Relaxed point defects in SnSrCa2Te4 (P4/mmm)

Each is one defect in a periodic cell, named by the atoms that it adds and removes. Nearby atoms may have rearranged, and its site needn't be the most stable one. Unless it was free, the lattice is the bulk crystal's, which may come from another functional.

Te in place of one Sr atom (Ca12Sn6Sr5Te25, charge +2), relaxed in r2SCAN+rVV10:
48
Lattice="6.4385 -6.4385 6.4472 6.4385 -6.4385 -6.4472 6.4385 12.8769 0" pbc="T T T"
Sn 12.838 6.385 -6.203
Te 9.66 -3.22 -3.424
Te 6.445 -6.43 -3.317
Te 6.43 0.007 -3.319
Te 12.876 -0.003 -3.318
Te 9.654 3.211 -3.261
Ca 12.879 3.221 -3.256
Ca 9.666 6.439 -3.252
Ca 9.661 -6.474 -3.239
Ca 6.406 -3.219 -3.248
Ca 9.657 0.035 -3.237
Sr 9.682 -9.663 -0.043
Te 13.06 -9.685 -0.034
Te 9.637 -6.421 -0.014
Sr 3.222 -3.194 -0.04
Te 6.456 -3.202 -0.03
Sr 9.659 -3.219 -0.041
Te 12.864 -3.246 -0.029
Sr 16.097 -3.248 -0.042
Te 9.682 -0.02 -0.014
Te 16.134 -0.019 -0.009
Te 3.274 0.168 -0.017
Te 3.225 3.217 -0.031
Te 6.266 3.245 -0.033
Sr 9.64 3.216 -0.039
Te 12.88 3.214 -0.021
Te 3.169 6.266 -0.019
Te 9.623 6.447 -0.013
Te 6.44 9.653 -0.019
Sn 12.83 -6.399 0.236
Sn 6.487 -0.05 0.232
Sn 12.903 0.044 0.246
Sn 12.852 6.384 0.247
Sn 6.481 6.484 0.248
Te 6.438 -6.431 3.132
Te 6.448 -0.006 3.125
Te 12.882 -0.001 3.138
Te 9.667 -9.65 3.185
Ca 9.651 -6.473 3.177
Te 3.227 -3.209 3.185
Ca 6.405 -3.222 3.161
Ca 12.912 -3.217 3.161
Ca 9.666 0.035 3.174
Ca 6.476 3.22 3.201
Te 9.653 3.212 3.185
Ca 12.878 3.223 3.185
Ca 9.657 6.439 3.196
Te 9.659 -3.22 3.355

Te in place of one Sr atom (Ca12Sn6Sr5Te25, charge -2), loosely relaxed in r2SCAN+rVV10:
48
Lattice="6.4385 -6.4385 6.4472 6.4385 -6.4385 -6.4472 6.4385 12.8769 0" pbc="T T T"
Sn 6.544 -6.503 -6.183
Te 9.631 -3.208 -3.53
Ca 9.621 -0.02 -3.297
Te 12.844 0.048 -3.293
Te 12.843 6.436 -3.276
Te 9.668 -9.619 -3.187
Ca 6.474 -3.218 -3.246
Ca 12.785 -3.162 -3.186
Te 9.573 3.228 -3.205
Ca 12.838 3.24 -3.227
Ca 9.611 6.403 -3.213
Te 9.632 9.572 -3.184
Ca 9.652 -6.384 -3.144
Te 6.422 -0.029 -3.055
Sr 9.651 -3.251 -0.366
Sn 12.987 -6.62 -0.119
Sn 6.487 -0.164 -0.135
Te 9.706 0.025 -0.085
Sr 16.083 -3.26 0.043
Te 6.423 -3.244 -0.016
Te 16.125 -0.017 0.034
Sr 9.642 3.21 0.003
Sr 16.071 3.209 0.023
Te 12.855 3.251 0.028
Te 3.218 6.349 -0.019
Te 9.639 6.404 0.029
Sr 9.65 9.586 0.036
Te 6.43 9.725 0.023
Te 12.801 -9.592 0.088
Te 9.628 -6.435 0.08
Te 12.867 -3.191 0.074
Te 3.302 -0.144 0.218
Te 6.47 3.186 0.154
Sn 6.391 6.148 0.242
Sn 12.88 6.334 0.237
Sn 12.892 -0.166 0.266
Te 9.59 -2.48 2.623
Te 12.851 6.452 3.126
Te 12.856 0.079 3.17
Ca 12.863 3.265 3.241
Ca 9.64 6.55 3.239
Ca 9.644 -6.625 3.259
Ca 9.617 0.387 3.322
Te 9.637 3.429 3.252
Ca 6.651 -3.212 3.387
Ca 12.545 -3.245 3.42
Te 6.401 0.088 3.42
Te 9.631 -4.109 4.877

Te in place of one Sr atom (Ca12Sn6Sr5Te25, charge +1, atomic moments summing to 0.6 μB), relaxed in r2SCAN+rVV10:
48
Lattice="6.4385 -6.4385 6.4472 6.4385 -6.4385 -6.4472 6.4385 12.8769 0" pbc="T T T"
Sn 12.928 6.37 -6.208
Te 9.659 -3.22 -3.435
Ca 9.658 -6.487 -3.269
Te 6.447 -6.435 -3.316
Ca 6.421 -3.219 -3.259
Te 6.444 0.012 -3.317
Ca 9.66 0.048 -3.268
Te 12.87 0.002 -3.311
Ca 12.878 3.221 -3.257
Ca 9.662 6.441 -3.251
Te 9.649 3.236 -3.248
Sr 9.66 -3.221 -0.051
Te 3.223 3.217 -0.05
Te 13.086 -9.66 -0.034
Sr 9.702 -9.631 -0.039
Te 9.68 -6.415 -0.006
Te 16.087 -6.352 -0.005
Te 6.464 -3.236 -0.033
Te 12.857 -3.203 -0.028
Sr 16.093 -3.147 -0.037
Te 3.233 -0.091 -0.007
Te 9.638 -0.026 -0.008
Te 16.119 0.047 -0.009
Te 6.238 3.224 -0.035
Sr 9.62 3.188 -0.038
Te 12.88 3.216 -0.023
Te 9.64 6.385 -0.009
Sr 9.664 9.578 -0.039
Te 6.44 9.655 -0.021
Sn 12.925 -6.376 0.234
Sn 6.395 -0.08 0.232
Sn 12.886 0.034 0.24
Sn 12.871 6.384 0.237
Sn 6.394 6.487 0.242
Te 6.442 -6.439 3.13
Te 6.434 -0.009 3.128
Te 12.876 0.006 3.133
Te 9.674 -9.668 3.178
Ca 9.663 -6.484 3.216
Ca 6.415 -3.228 3.168
Ca 12.904 -3.207 3.17
Ca 9.656 0.045 3.216
Ca 6.459 3.222 3.19
Te 9.646 3.231 3.179
Ca 12.879 3.221 3.183
Ca 9.657 6.438 3.195
Te 9.668 9.642 3.197
Te 9.661 -3.22 3.353

Te in place of one Sr atom (Ca12Sn6Sr5Te25, charge -1, atomic moments summing to 0.6 μB), relaxed in r2SCAN+rVV10:
48
Lattice="6.4385 -6.4385 6.4472 6.4385 -6.4385 -6.4472 6.4385 12.8769 0" pbc="T T T"
Sn 12.962 6.306 -6.139
Te 9.611 -3.187 -3.443
Ca 6.462 -3.182 -3.302
Ca 9.622 -0.016 -3.296
Te 12.84 0.067 -3.303
Te 12.803 6.464 -3.251
Te 9.611 -9.61 -3.209
Ca 12.764 -3.139 -3.219
Te 9.585 3.244 -3.231
Ca 12.823 3.26 -3.229
Ca 9.6 6.448 -3.217
Te 6.418 0.034 -3.092
Ca 9.611 -6.347 -3.049
Te 3.384 2.286 -1.148
Sr 9.646 -3.246 -0.25
Sn 13.058 -6.703 -0.157
Sn 6.525 -0.192 -0.167
Te 6.417 -3.234 -0.062
Te 9.648 -0.001 -0.054
Te 12.885 -9.679 -0.046
Sr 16.07 -3.285 0.005
Te 12.859 -3.195 0.039
Te 16.098 -0.035 0.028
Sr 9.631 3.188 -0.024
Te 12.863 3.241 0.015
Sr 16.108 3.202 0.005
Te 3.239 6.334 -0.036
Te 9.661 6.376 0.029
Sr 9.635 9.527 -0.002
Te 6.415 9.683 0.011
Te 9.67 -6.45 0.113
Te 6.412 3.239 0.051
Sn 12.934 -0.16 0.245
Sn 6.412 6.234 0.233
Te 3.224 -0.225 0.338
Sn 12.941 6.303 0.252
Te 9.545 -2.709 2.858
Te 12.841 0.095 3.143
Te 6.45 -6.343 3.164
Ca 6.41 -3.112 3.225
Te 16.074 3.229 3.236
Ca 12.858 3.303 3.22
Te 9.62 3.387 3.218
Ca 9.639 6.534 3.236
Ca 9.667 -6.455 3.285
Ca 12.731 -3.173 3.282
Ca 9.601 0.288 3.259
Te 6.379 0.115 3.391

Te in place of one Ca atom (Ca11Sn6Sr6Te25, charge +2), relaxed in r2SCAN+rVV10:
48
Lattice="6.4385 -6.4385 6.4472 6.4385 -6.4385 -6.4472 6.4385 12.8769 0" pbc="T T T"
Sn 12.868 6.418 -6.28
Ca 9.673 -6.469 -3.256
Te 6.451 -6.267 -3.329
Te 3.372 -3.22 -3.258
Te 6.437 -3.226 -3.268
Te 9.507 -3.221 -3.257
Te 6.42 -0.174 -3.329
Te 12.862 -0.059 -3.31
Ca 9.669 0.02 -3.249
Ca 12.872 3.122 -3.234
Te 9.658 3.217 -3.247
Ca 9.641 6.417 -3.248
Te 6.442 -3.228 -0.136
Sr 3.236 3.219 -0.051
Sr 16.078 3.223 -0.052
Te 12.875 -9.664 0.032
Te 9.653 -6.436 -0.019
Sr 9.681 -3.222 -0.018
Te 12.88 -3.237 -0.002
Sr 16.1 -3.219 -0.023
Te 3.226 0.003 -0.021
Te 9.664 -0.002 -0.015
Te 16.103 0.006 -0.004
Te 6.437 3.2 0.006
Sr 9.658 3.22 -0.026
Te 12.881 3.227 0.003
Te 9.658 6.442 -0.01
Te 6.444 9.667 -0.006
Sr 9.641 9.661 -0.019
Sn 12.881 -6.404 0.163
Sn 12.874 0.014 0.242
Sn 6.448 0.068 0.202
Sn 6.435 6.448 0.23
Sn 12.861 6.397 0.203
Te 6.439 -6.39 3.141
Te 6.432 -0.043 3.133
Te 12.889 0.063 3.132
Ca 9.638 -6.409 3.191
Ca 6.438 -3.217 3.172
Te 9.656 -3.216 3.19
Ca 12.882 -3.118 3.212
Ca 9.668 0.004 3.2
Ca 6.512 3.186 3.207
Te 9.656 3.221 3.201
Ca 12.8 3.25 3.203
Ca 9.645 6.436 3.201
Te 9.658 9.655 3.19
Te 9.655 -0.002 6.444

Te in place of one Ca atom (Ca11Sn6Sr6Te25, charge -2), loosely relaxed in r2SCAN+rVV10:
48
Lattice="6.4385 -6.4385 6.4472 6.4385 -6.4385 -6.4472 6.4385 12.8769 0" pbc="T T T"
Te 6.405 -4.635 -4.333
Te 12.893 -0.13 -3.309
Te 6.423 0.117 -3.335
Ca 9.844 6.602 -3.269
Ca 9.525 -6.336 -3.249
Te 9.871 -3.177 -3.186
Ca 9.598 -0.04 -3.242
Ca 12.867 2.963 -3.217
Te 9.657 3.221 -3.239
Te 16.062 3.214 -3.215
Te 12.898 5.964 -2.703
Te 12.859 -9.222 -0.324
Te 6.418 -3.217 -0.067
Te 16.044 0.01 -0.05
Te 9.649 -6.393 0.022
Te 16.087 -6.412 -0.002
Sr 3.219 -3.205 -0.016
Sr 9.616 -3.188 -0.026
Sr 16.074 -3.199 0.004
Te 12.865 -3.033 -0.002
Te 3.21 -0.001 -0.031
Te 9.643 0.03 0.012
Sr 9.641 3.25 -0.033
Te 12.878 3.247 0.018
Te 6.406 3.258 -0.036
Te 9.628 6.458 0.012
Sr 9.726 -9.638 0.079
Sr 3.116 3.217 0.077
Te 6.407 9.69 0.067
Sn 6.435 -6.364 0.196
Sn 6.422 -0.103 0.175
Sn 6.415 6.377 0.215
Sn 12.835 -6.221 0.272
Sn 12.865 0.088 0.293
Ca 6.413 -3.215 3.072
Te 6.418 -0.049 3.062
Te 6.413 -6.398 3.227
Ca 9.688 -6.44 3.211
Te 9.668 -3.202 3.231
Ca 12.877 -3.171 3.192
Ca 9.652 -0.028 3.216
Te 12.9 0.039 3.173
Ca 6.484 3.149 3.182
Te 9.649 3.202 3.213
Ca 12.802 3.237 3.234
Ca 9.659 6.467 3.199
Te 15.846 3.306 3.266
Sn 12.858 6.384 6.26

Te in place of one Ca atom (Ca11Sn6Sr6Te25, charge +1, atomic moments summing to 0.6 μB), relaxed in r2SCAN+rVV10:
48
Lattice="6.4385 -6.4385 6.4472 6.4385 -6.4385 -6.4472 6.4385 12.8769 0" pbc="T T T"
Sn 12.871 6.372 -6.164
Ca 9.636 -6.499 -3.26
Te 9.492 -3.231 -3.251
Te 12.849 -0.108 -3.321
Ca 9.611 0.035 -3.252
Te 6.415 0.255 -3.307
Ca 12.873 3.065 -3.268
Te 9.655 3.22 -3.26
Te 12.896 6.185 -3.294
Te 3.384 -3.214 -3.249
Te 6.436 -3.217 -3.228
Ca 9.703 6.403 -3.245
Te 6.439 -3.234 -0.142
Te 12.877 -3.195 -0.061
Te 6.44 9.621 -0.055
Te 9.658 -6.429 -0.02
Sr 9.687 -3.214 -0.022
Sr 16.097 -3.218 -0.03
Te 3.217 -0.008 -0.02
Te 9.667 0.001 -0.016
Te 16.102 0.007 -0.002
Sr 3.232 3.215 -0.044
Te 6.43 3.182 -0.013
Sr 9.656 3.218 -0.049
Te 12.884 3.238 -0.006
Sr 16.083 3.225 -0.041
Te 9.655 6.435 -0.012
Sr 9.63 9.652 -0.019
Te 12.877 -9.664 0.156
Sn 6.433 -6.43 0.174
Sn 6.44 0.013 0.17
Sn 12.887 0.051 0.228
Sn 6.427 6.417 0.229
Sn 12.878 -6.347 0.271
Te 6.467 -6.385 3.111
Te 6.412 -0.045 3.104
Te 12.902 0.108 3.131
Ca 9.681 -6.378 3.188
Ca 6.438 -3.217 3.201
Te 9.613 -3.166 3.193
Ca 12.878 -3.071 3.172
Ca 9.649 0.022 3.192
Ca 6.488 3.164 3.173
Te 9.657 3.222 3.185
Ca 12.823 3.277 3.18
Ca 9.665 6.421 3.198
Te 9.703 9.609 3.195
Te 9.658 -0.003 6.437

Te in place of one Sn atom (Ca12Sn5Sr6Te25, charge +2), relaxed in r2SCAN+rVV10:
48
Lattice="6.4385 -6.4385 6.4472 6.4385 -6.4385 -6.4472 6.4385 12.8769 0" pbc="T T T"
Te 6.446 -6.441 -6.166
Te 6.438 -6.435 -3.417
Ca 6.444 -3.156 -3.276
Te 9.643 -3.226 -3.266
Te 6.448 0.044 -3.305
Ca 9.661 0.001 -3.294
Te 12.875 -0.041 -3.305
Te 9.679 3.228 -3.269
Ca 12.875 3.158 -3.272
Ca 9.706 -6.433 -3.245
Ca 9.613 6.435 -3.245
Te 12.879 -3.408 -0.057
Sr 9.696 -3.255 -0.051
Sr 9.623 3.25 -0.051
Te 6.439 3.401 -0.058
Te 12.905 -9.778 -0.013
Sr 9.678 -9.676 -0.04
Te 9.633 -6.468 -0.011
Te 6.457 -3.277 -0.027
Sr 3.206 -3.206 -0.042
Sr 16.073 -3.238 -0.05
Te 3.566 0.007 -0.021
Te 9.66 -0.004 -0.035
Te 15.753 -0.016 -0.022
Sr 3.247 3.232 -0.049
Te 12.865 3.266 -0.022
Te 9.687 6.465 -0.013
Te 6.419 9.774 -0.007
Sn 12.872 -6.418 0.247
Sn 6.444 6.41 0.244
Sn 6.508 -0.284 0.278
Sn 12.808 0.275 0.281
Sn 12.879 6.433 0.366
Te 6.463 -0.012 3.116
Te 12.859 0.013 3.116
Te 9.661 -9.662 3.187
Te 6.439 -6.438 3.235
Ca 9.681 -6.429 3.182
Te 3.22 -3.215 3.185
Ca 6.445 -3.229 3.214
Te 9.643 -3.214 3.171
Ca 12.877 -3.214 3.155
Ca 9.661 -0.001 3.234
Ca 6.442 3.216 3.155
Te 9.675 3.213 3.172
Ca 12.875 3.228 3.217
Ca 9.639 6.428 3.179
Te 9.66 -0.001 6.433

Te in place of one Sn atom (Ca12Sn5Sr6Te25, charge +1, atomic moments summing to 0.6 μB), relaxed in r2SCAN+rVV10:
48
Lattice="6.4385 -6.4385 6.4472 6.4385 -6.4385 -6.4472 6.4385 12.8769 0" pbc="T T T"
Te 12.838 6.442 -6.299
Te 9.657 -3.219 -3.258
Te 6.438 0.019 -3.307
Ca 9.662 -0.001 -3.27
Te 12.887 -0.017 -3.307
Te 9.661 3.219 -3.256
Ca 12.878 3.219 -3.252
Ca 9.644 -6.44 -3.224
Ca 6.441 -3.22 -3.248
Ca 9.676 6.439 -3.214
Te 12.876 6.437 -3.192
Te 12.886 -9.804 -0.016
Sr 9.665 -9.648 -0.035
Te 9.661 -6.444 -0.018
Te 12.879 -3.351 -0.026
Sr 16.088 -3.25 -0.038
Te 6.447 -3.188 -0.025
Sr 9.672 -3.232 -0.036
Te 3.254 0.006 -0.01
Te 9.717 -0.001 -0.022
Te 16.111 -0.014 -0.011
Sr 3.232 3.233 -0.037
Sr 9.651 3.227 -0.037
Te 12.876 3.186 -0.024
Te 6.443 3.333 -0.027
Te 9.656 6.438 -0.019
Sr 9.657 9.648 -0.036
Te 6.429 9.802 -0.017
Sn 6.442 -6.433 0.121
Sn 12.871 -6.39 0.259
Sn 6.404 -0.126 0.268
Sn 12.868 0.138 0.273
Sn 6.443 6.381 0.257
Te 6.441 -6.437 3.093
Te 6.435 -0.022 3.126
Te 12.883 0.026 3.128
Te 9.662 -9.658 3.188
Ca 9.634 -6.436 3.173
Ca 6.44 -3.26 3.187
Te 9.659 -3.213 3.19
Ca 12.879 -3.216 3.179
Ca 9.661 -0.002 3.206
Ca 6.439 3.215 3.183
Te 9.66 3.212 3.186
Ca 12.88 3.262 3.19
Ca 9.689 6.433 3.163
Te 9.657 9.653 3.19
Te 9.66 -0.008 6.435

Sr in place of one Te atom (Ca12Sn6Sr7Te23, charge +2), loosely relaxed in r2SCAN+rVV10:
48
Lattice="6.4385 -6.4385 6.4472 6.4385 -6.4385 -6.4472 6.4385 12.8769 0" pbc="T T T"
Te 9.658 -0.008 -6.332
Sr 6.624 -6.311 -4.413
Te 9.547 -3.345 -3.17
Te 3.259 -3.243 -3.187
Te 16.036 3.249 -3.186
Te 9.723 3.291 -3.16
Ca 10.048 -6.481 -3.077
Ca 12.895 -3.324 -3.118
Ca 6.415 -2.809 -3.102
Ca 9.639 -0.009 -3.133
Ca 12.86 2.837 -3.127
Ca 6.422 3.318 -3.124
Ca 9.367 6.449 -3.116
Te 12.852 -0.201 -3.038
Te 6.414 0.211 -3.007
Sn 6.465 -6.359 -0.692
Sn 12.902 -6.384 -0.085
Sn 6.433 0.04 -0.107
Sn 12.844 0.07 -0.138
Sn 6.447 6.44 -0.111
Sr 9.654 -9.654 0.04
Te 9.636 -6.451 -0.002
Te 6.439 -3.203 -0.002
Te 12.882 3.174 -0.015
Te 9.66 6.441 -0.02
Sr 9.669 9.642 0.038
Te 12.875 -9.825 0.112
Te 12.873 -3.307 0.09
Sr 9.659 -3.232 0.07
Sr 16.083 -3.238 0.069
Te 3.131 -0.01 0.089
Te 9.668 -0.007 0.064
Te 16.2 -0.002 0.062
Sr 3.228 3.225 0.061
Sr 9.66 3.22 0.073
Te 6.441 3.266 0.1
Te 6.439 9.755 0.098
Te 12.844 6.425 2.64
Ca 9.641 -6.413 3.238
Ca 6.449 -3.265 3.25
Ca 12.864 3.237 3.235
Ca 9.629 6.403 3.219
Te 9.633 -3.237 3.291
Ca 9.69 -0.01 3.332
Te 9.68 3.216 3.295
Te 6.608 -0.08 3.424
Te 12.783 0.059 3.406
Sn 12.785 6.383 5.514

Sr in place of one Te atom (Ca12Sn6Sr7Te23, charge +4), loosely relaxed in r2SCAN+rVV10:
48
Lattice="6.4385 -6.4385 6.4472 6.4385 -6.4385 -6.4472 6.4385 12.8769 0" pbc="T T T"
Sr 7.722 -6.482 -4.397
Te 6.405 0.152 -3.387
Te 12.768 -0.251 -3.301
Ca 9.592 0.027 -3.256
Te 9.53 -9.279 -3.171
Te 9.455 -3.709 -3.208
Te 9.684 3.277 -3.223
Ca 9.495 6.444 -3.224
Te 9.652 9.612 -3.18
Ca 6.334 -2.88 -3.101
Ca 12.8 2.809 -3.062
Ca 10.668 -6.459 -2.324
Sn 6.307 -6.24 -0.221
Te 12.837 -3.3 -0.054
Te 3.509 -0.025 -0.136
Te 9.738 -0.008 -0.08
Te 15.96 -0.01 -0.136
Te 15.875 -6.481 0.018
Sr 16.067 -3.265 -0.001
Te 6.398 -3.225 0.031
Sr 9.615 -3.218 0.024
Sr 3.204 3.19 -0.006
Sr 9.63 3.226 0.003
Te 6.411 3.289 -0.009
Te 9.384 6.461 -0.035
Sr 9.638 9.649 0.026
Sn 6.498 0.204 0.117
Te 12.839 3.207 0.059
Sr 16.065 3.212 0.06
Te 12.839 -10.043 0.212
Te 9.26 -6.453 0.243
Sn 12.917 -6.236 0.221
Sn 12.705 0.189 0.207
Sn 6.349 6.455 0.254
Te 6.416 9.876 0.261
Te 12.723 6.461 2.821
Te 6.874 -0.072 2.945
Te 12.903 0.04 3.135
Ca 9.503 6.355 3.108
Ca 6.493 -3.211 3.204
Te 9.658 -3.233 3.238
Ca 12.861 -3.143 3.18
Ca 9.856 -0.026 3.2
Ca 6.52 3.078 3.173
Te 9.724 3.197 3.231
Ca 9.604 -6.413 3.275
Ca 12.886 3.205 3.253
Sn 12.359 6.428 5.707

Sr in place of one Te atom (Ca12Sn6Sr7Te23, charge -2, atomic moments summing to 0.9 μB), loosely relaxed in r2SCAN+rVV10:
48
Lattice="6.4385 -6.4385 6.4472 6.4385 -6.4385 -6.4472 6.4385 12.8769 0" pbc="T T T"
Te 9.665 0.001 -6.287
Sr 6.461 -6.438 -5.396
Te 9.714 -9.697 -3.067
Te 9.703 -3.191 -3.051
Ca 9.653 -0.004 -3.052
Te 9.607 3.185 -3.057
Te 9.598 9.691 -3.068
Ca 12.883 -3.239 -3.033
Te 6.418 0 -2.974
Te 12.889 -0.004 -2.98
Ca 6.427 3.228 -3.037
Ca 9.678 6.442 -2.959
Ca 9.638 -6.448 -2.947
Ca 6.43 -3.252 -2.936
Ca 12.882 3.248 -2.941
Sn 12.873 6.439 -2.385
Sn 12.874 -6.398 -0.004
Sn 6.433 0.008 -0.041
Sn 12.903 0.009 -0.047
Sn 6.45 6.397 -0.001
Te 3.254 0.001 0.104
Te 16.087 -0.006 0.091
Sr 9.65 -9.642 0.155
Te 12.874 -9.632 0.233
Te 9.86 -6.443 0.188
Te 12.881 -3.305 0.179
Sr 3.246 -3.236 0.154
Sr 9.637 -3.242 0.164
Sr 16.115 -3.229 0.176
Te 6.446 -2.921 0.193
Te 9.674 -0.001 0.175
Te 12.885 2.948 0.19
Sr 3.209 3.227 0.179
Sr 9.691 3.24 0.157
Te 6.447 3.308 0.179
Te 9.46 6.441 0.177
Te 6.451 9.632 0.226
Te 6.443 -6.429 1.766
Ca 9.663 -6.444 3.308
Ca 9.638 6.441 3.291
Ca 6.448 -3.284 3.36
Te 9.653 -3.231 3.396
Ca 9.652 -0.005 3.408
Te 9.658 3.225 3.389
Ca 12.866 3.26 3.362
Te 6.458 -0.027 3.496
Te 12.846 0.016 3.492
Sn 12.847 6.424 4.424

Sr in place of one Te atom (Ca12Sn6Sr7Te23, charge -4, atomic moments summing to 0.9 μB), loosely relaxed in r2SCAN+rVV10:
48
Lattice="6.4385 -6.4385 6.4472 6.4385 -6.4385 -6.4472 6.4385 12.8769 0" pbc="T T T"
Sn 12.876 6.436 -3.936
Ca 9.641 -6.456 -3.47
Ca 6.426 -3.243 -3.481
Ca 12.898 3.233 -3.473
Ca 9.673 6.452 -3.467
Te 9.709 -3.178 -3.386
Te 6.393 0.013 -3.407
Ca 9.658 -0.003 -3.403
Te 12.922 -0.019 -3.405
Te 9.612 3.171 -3.381
Sr 12.879 6.433 -0.883
Sn 6.418 -0.013 -0.489
Sn 12.872 0.009 -0.487
Sn 12.87 -6.41 -0.415
Sn 6.454 6.411 -0.407
Te 6.438 -3.147 -0.261
Te 12.889 3.14 -0.252
Te 12.884 -9.36 -0.172
Te 9.741 -6.444 -0.215
Sr 9.647 -3.226 -0.159
Te 12.888 -3.135 -0.201
Te 3.444 -0.012 -0.152
Te 9.64 -0.005 -0.19
Te 6.443 3.131 -0.201
Sr 3.195 3.183 -0.153
Sr 9.684 3.214 -0.155
Te 9.582 6.43 -0.211
Te 6.445 9.36 -0.161
Sr 9.685 -9.681 -0.136
Sr 3.211 -3.212 -0.136
Sr 16.141 -3.177 -0.15
Te 15.826 0.009 -0.14
Sn 6.461 -6.436 2.128
Ca 12.874 -3.208 3.041
Ca 9.658 -0.002 3.048
Ca 6.451 3.208 3.042
Ca 9.5 -6.438 3.128
Ca 6.449 -3.431 3.113
Te 3.269 -3.259 3.086
Te 9.675 -3.211 3.068
Te 6.46 -0.031 3.096
Te 12.859 0.032 3.104
Te 9.652 3.208 3.069
Te 16.053 3.26 3.085
Ca 12.875 3.433 3.118
Ca 9.835 6.436 3.138
Te 12.838 6.442 4.819
Te 9.66 0.002 6.255

Sr in place of one Te atom (Ca12Sn6Sr7Te23, charge +3, atomic moments summing to 0.3 μB), relaxed in r2SCAN+rVV10:
48
Lattice="6.4385 -6.4385 6.4472 6.4385 -6.4385 -6.4472 6.4385 12.8769 0" pbc="T T T"
Sr 7.775 -6.626 -4.164
Te 6.403 0.109 -3.401
Te 12.786 -0.247 -3.339
Ca 9.607 -0.011 -3.257
Te 9.537 -9.345 -3.179
Te 9.482 -3.74 -3.224
Ca 6.339 -2.942 -3.195
Te 9.681 3.251 -3.238
Ca 9.6 6.437 -3.219
Te 9.66 9.621 -3.194
Ca 12.77 2.768 -3.074
Ca 10.754 -6.519 -2.231
Sn 12.679 6.613 -0.331
Te 12.827 -3.238 -0.071
Te 3.379 -0.021 -0.08
Te 9.717 -0.02 -0.083
Te 16.01 0.012 -0.087
Te 12.78 -9.673 -0.026
Te 15.876 -6.453 0.006
Te 6.377 -3.259 -0.047
Sr 9.587 -3.226 0.007
Sr 16.057 -3.233 -0.018
Sr 3.164 3.189 -0.017
Te 6.38 3.224 -0.032
Sr 9.594 3.211 -0.007
Te 12.802 3.199 0.042
Te 9.39 6.449 -0.022
Sr 9.623 9.643 0.016
Sn 6.413 0.179 0.069
Sr 15.993 3.215 0.058
Sn 12.92 -6.205 0.207
Sn 12.722 0.168 0.198
Sn 6.357 6.57 0.212
Te 6.412 9.735 0.219
Te 9.198 -6.447 0.257
Te 6.904 -0.072 2.906
Ca 6.509 -3.234 3.145
Te 12.979 0.031 3.111
Ca 6.51 3.081 3.139
Te 12.727 6.469 3.103
Te 9.692 -3.236 3.216
Ca 12.881 -3.156 3.178
Ca 9.91 -0.03 3.187
Te 9.709 3.187 3.217
Ca 9.554 6.366 3.153
Ca 9.582 -6.422 3.304
Ca 12.875 3.222 3.278
Sn 12.485 6.668 5.999

Sr in place of one Te atom (Ca12Sn6Sr7Te23, charge -1, atomic moments summing to 1.3 μB), loosely relaxed in r2SCAN+rVV10:
48
Lattice="6.4385 -6.4385 6.4472 6.4385 -6.4385 -6.4472 6.4385 12.8769 0" pbc="T T T"
Te 9.669 -0.002 -6.296
Sr 6.46 -6.437 -5.228
Te 9.688 -9.676 -3.093
Te 9.692 -3.227 -3.069
Ca 9.65 -0.007 -3.081
Te 9.621 3.216 -3.082
Te 9.622 9.67 -3.092
Ca 9.783 -6.445 -3.02
Ca 12.889 -3.254 -3.049
Te 6.424 0.029 -2.969
Te 12.874 -0.036 -2.992
Ca 6.423 3.246 -3.05
Ca 9.531 6.434 -3.045
Ca 6.444 -3.166 -2.906
Ca 12.867 3.164 -2.929
Sn 12.869 6.44 -2.095
Sn 12.88 0 -0.069
Sn 12.854 -6.396 -0.001
Sn 6.442 0.013 -0.045
Te 16.153 -0.009 0.03
Sn 6.468 6.402 -0.019
Sr 9.659 -9.649 0.129
Te 9.786 -6.452 0.091
Sr 3.235 -3.233 0.127
Sr 9.641 -3.243 0.148
Sr 16.115 -3.241 0.146
Te 3.207 0.006 0.071
Te 9.679 -0.005 0.148
Sr 9.685 3.234 0.135
Te 9.539 6.445 0.066
Te 12.88 -3.314 0.164
Te 6.438 -2.931 0.216
Te 12.889 2.945 0.198
Sr 3.212 3.237 0.159
Te 6.446 3.327 0.163
Te 12.877 -9.644 0.285
Te 6.454 9.654 0.258
Te 12.875 6.433 1.947
Ca 9.618 6.438 3.218
Ca 9.673 -6.447 3.251
Ca 6.448 -3.289 3.383
Te 9.647 -3.247 3.378
Ca 9.656 -0.007 3.395
Te 9.663 3.234 3.364
Ca 12.864 3.291 3.367
Te 6.492 -0.042 3.502
Te 12.82 0.034 3.483
Sn 12.848 6.452 4.652

Sr in place of one Te atom (Ca12Sn6Sr7Te23, charge -3, atomic moments summing to 1.4 μB), loosely relaxed in r2SCAN+rVV10:
48
Lattice="6.4385 -6.4385 6.4472 6.4385 -6.4385 -6.4472 6.4385 12.8769 0" pbc="T T T"
Sn 6.438 -6.437 -3.985
Ca 9.634 -6.446 -3.477
Ca 6.431 -3.246 -3.468
Ca 12.89 3.244 -3.474
Ca 9.682 6.442 -3.473
Te 9.709 -3.179 -3.386
Te 6.408 -0.005 -3.372
Ca 9.657 -0.002 -3.4
Te 12.907 -0.005 -3.376
Te 9.611 3.175 -3.387
Sr 6.439 -6.434 -0.96
Sn 12.876 -6.417 -0.429
Sn 6.43 0.015 -0.44
Sn 12.88 -0.016 -0.444
Sn 6.446 6.426 -0.429
Te 12.887 -9.361 -0.158
Te 9.741 -6.438 -0.214
Te 6.438 -3.201 -0.201
Sr 9.655 -3.216 -0.17
Te 12.885 -3.128 -0.2
Te 3.453 -0.011 -0.156
Te 9.654 -0.003 -0.191
Te 15.845 0.004 -0.15
Te 6.438 3.127 -0.198
Sr 9.673 3.21 -0.169
Te 12.891 3.198 -0.212
Te 9.58 6.433 -0.208
Te 6.441 9.378 -0.167
Sr 9.69 -9.679 -0.136
Sr 16.126 -3.187 -0.147
Sr 3.199 3.187 -0.148
Sr 9.643 9.67 -0.137
Sn 12.893 6.406 2.108
Ca 12.87 -3.233 3.043
Ca 9.655 -0.004 3.046
Ca 6.45 3.224 3.044
Ca 9.568 -6.449 3.136
Te 3.272 -3.258 3.085
Ca 6.439 -3.313 3.131
Te 9.652 -3.228 3.061
Te 6.454 -0.017 3.089
Te 12.861 0.007 3.086
Te 9.667 3.221 3.064
Ca 12.879 3.289 3.128
Te 16.043 3.256 3.084
Ca 9.758 6.445 3.14
Te 6.416 -6.407 4.769
Te 9.662 0 6.253
